Relaxed surfaces of MoHfO4 (C2/m)

Miller indices refer to the conventional cell with roughly a = 9.0 Å, b = 6.1 Å, c = 4.9 Å, beta = 95.2°. A slab's termination, or an adsorbate's site, needn't be the most stable one. Unless it was free, the lattice is the bulk crystal's, which may come from another functional.

A (20-1) slab (8 Hf, 8 Mo and 32 O atoms), relaxed in PBEsol with the first 20 atoms held:
48
Lattice="6.1198 0 0 -3.0599 6.3685 0 0 0 28.4546" pbc="T T F"
O 1.776 2.525 12.218
O 4.344 2.525 12.218
Hf 3.06 4.221 12.2
Mo 1.855 0.587 12.497
Mo 4.265 0.587 12.497
Hf 0 3.321 12.793
O -1.284 5.017 12.775
O 1.284 5.017 12.775
O 0 1.155 13.616
O 3.06 0.821 14.031
O 3.06 3.83 14.423
O 0 3.497 14.839
Hf 0 1.33 15.661
O -1.776 6.003 15.68
O 1.776 6.003 15.68
Mo -1.855 4.065 15.958
Mo 1.855 4.065 15.958
O 1.776 2.126 16.236
O 4.344 2.126 16.236
Hf 3.06 0.43 16.255
O 0 3.166 7.501
O 3.06 2.628 8.017
O -1.365 5.458 8.566
O 1.365 5.458 8.566
Hf 3.06 0.762 8.873
Mo -1.214 3.442 8.954
Mo 1.214 3.442 8.954
O 1.237 1.514 9.388
O 4.883 1.514 9.388
Hf 3.06 6.175 9.444
O 3.06 4.092 10.134
O 0 3.771 10.499
O 3.06 0.335 10.935
O 3.06 6.365 11.432
O 0 4.655 17.023
O 3.06 4.316 17.519
O 0 0.881 17.956
O 3.06 0.56 18.321
Hf 0 4.845 19.01
O -1.237 3.138 19.066
O 1.237 3.138 19.066
Mo 1.214 1.21 19.501
Mo 4.905 1.21 19.501
Hf 3.06 3.89 19.581
O -1.695 5.562 19.889
O 1.695 5.562 19.889
O 3.06 2.024 20.437
O 0 1.486 20.954

A (110) slab (6 Hf, 6 Mo and 24 O atoms), relaxed in PBEsol with the first 12 atoms held:
36
Lattice="4.9068 0 0 0.3931 5.4358 0 0 0 29.8133" pbc="T T F"
O 1.57 3.42 12.558
O 1.249 0.762 12.897
Mo 0.393 4.757 13.374
Hf 2.541 2.293 13.939
O 3.73 0.57 14.32
O 4.108 3.389 14.686
O 1.585 4.038 15.128
O 1.57 1.42 15.494
Hf 3.153 5.134 15.874
Mo 0.393 2.669 16.44
O 4.051 1.228 16.916
O 4.123 4.007 17.255
O 1.459 4.561 7.716
O 1.144 1.803 7.771
Mo 0.701 3.301 8.695
Hf 2.128 0.499 8.991
O 3.843 4.222 9.182
O 3.711 1.514 9.726
O 1.22 2.001 10.328
O 1.417 4.79 10.277
Hf 2.882 3.245 10.779
Mo 4.865 0.724 11.433
O 4.005 4.695 11.866
O 3.74 2.053 12.223
O 1.953 5.373 17.59
O 1.688 2.732 17.948
Mo 0.435 1.267 18.38
Hf 2.811 4.182 19.034
O 4.276 2.636 19.536
O 4.473 5.426 19.486
O 1.589 0.477 20.087
O 1.85 3.204 20.631
Hf 3.171 1.492 20.823
Mo 4.993 4.125 21.118
O 4.156 0.188 22.042
O 4.234 2.865 22.097

A (31-2) slab (12 Hf, 12 Mo and 48 O atoms), relaxed in PBEsol with the first 28 atoms held:
72
Lattice="7.0655 0 0 1.37 10.1356 0 0 0 27.3742" pbc="T T F"
O 3.045 2.746 11.282
O 7.428 9.24 11.268
O 5.078 1.505 12.325
O 2.066 5.147 12.339
Mo 6.791 0.554 12.374
O 2.877 9.873 12.375
Hf 2.994 1.114 12.487
O 5.802 6.926 12.551
O 1.041 2.277 12.939
Hf 3.85 8.088 13.004
Mo 7.117 8.648 13.116
O 5.336 9.465 13.115
O 4.778 4.056 13.152
O 1.765 7.697 13.165
O 3.798 6.456 14.209
O 7.851 10.098 14.223
O 7.292 4.688 14.259
Mo 5.511 5.505 14.258
O 3.152 1.741 14.435
Hf 1.713 6.065 14.371
O 6.826 7.228 14.823
Hf 1.199 2.904 14.888
O 6.18 2.513 15.049
Mo 4.467 3.463 15
O 2.686 4.281 14.999
O 3.497 9.007 15.036
O 1.148 1.272 16.093
O 5.2 4.913 16.106
O 4.241 9.237 7.545
O 2.017 1.516 8.249
O 6.994 9.986 8.307
Mo 3.647 0.59 8.627
Hf 7.114 1.25 8.837
O 2.366 7.237 8.824
O 5.102 2.166 9.131
O 5.733 7.67 9.278
Mo 3.935 8.712 9.268
O 1.575 4.324 9.392
Hf 7.771 8.301 9.391
O 2.213 9.697 9.512
O 4.173 4.888 10.314
O 3.399 0.1 10.427
Mo 2.313 5.706 10.401
O 7.674 6.662 10.589
O 7.185 1.916 10.674
Hf 5.608 6.265 10.709
Hf 5.072 3.055 10.931
O 3.721 7.396 11.045
O 6.56 4.431 11.114
Mo 1.333 3.718 11.263
Mo 2.86 0.3 16.111
O 1.841 6.757 16.329
O 6.068 9.723 16.26
Hf 6.186 0.963 16.443
O 4.073 2.102 16.701
Hf 7.021 7.888 16.665
O 4.954 7.491 16.785
O 0.793 3.918 16.948
Mo 3.25 8.447 16.974
O 1.39 9.266 17.06
O 3.35 4.456 17.863
Hf 4.857 5.853 17.983
O 3.987 9.829 17.983
Mo 1.628 5.441 18.106
O 6.895 6.484 18.096
O 6.156 1.851 18.243
Hf 4.144 2.768 18.537
O 3.197 6.916 18.551
Mo 0.545 3.428 18.747
O 2.176 2.502 19.125
O 5.634 4.167 19.067
O 1.322 4.917 19.83

A (201) slab (8 Hf, 8 Mo and 32 O atoms), relaxed in PBEsol with the first 20 atoms held:
48
Lattice="6.1198 0 0 -3.0599 6.948 0 0 0 26.9547" pbc="T T F"
O 0 0.625 11.42
Hf 0 2.678 11.417
O 3.06 1.011 11.787
Mo -1.205 6.41 11.891
Mo 1.205 6.41 11.891
O 0 4.861 11.995
Hf 3.06 3.194 12.364
O 3.06 5.247 12.362
O 1.284 2.553 13.109
O 4.836 2.553 13.109
O -1.284 6.524 13.846
O 1.284 6.524 13.846
O 3.06 3.83 14.593
Hf 3.06 5.883 14.59
O 0 4.216 14.96
Mo 1.205 2.667 15.064
Mo 4.915 2.667 15.064
O 0 1.118 15.168
O 3.06 1.504 15.535
Hf 0 6.399 15.537
O -1.636 6.922 7.471
O 1.636 6.922 7.471
O 0 4.281 8.261
Hf 0 6.323 8.336
O 3.06 4.687 8.431
O 3.06 1.681 8.805
Mo 1.821 3.194 8.779
Mo 4.298 3.194 8.779
Hf 3.06 6.907 8.815
O 0 2.02 9.191
O -1.346 6.231 10.017
O 1.346 6.231 10.017
O 1.784 3.347 10.651
O 4.335 3.347 10.651
O -1.784 5.73 16.304
O 1.784 5.73 16.304
O 1.346 2.845 16.938
O 4.774 2.845 16.938
O 3.06 0.109 17.763
O 0 0.448 18.149
Hf 3.06 2.17 18.14
Mo -1.821 5.883 18.176
Mo 1.821 5.883 18.176
O 3.06 4.39 18.524
Hf 0 2.753 18.619
O 0 4.795 18.694
O 1.636 2.155 19.483
O 4.484 2.155 19.483
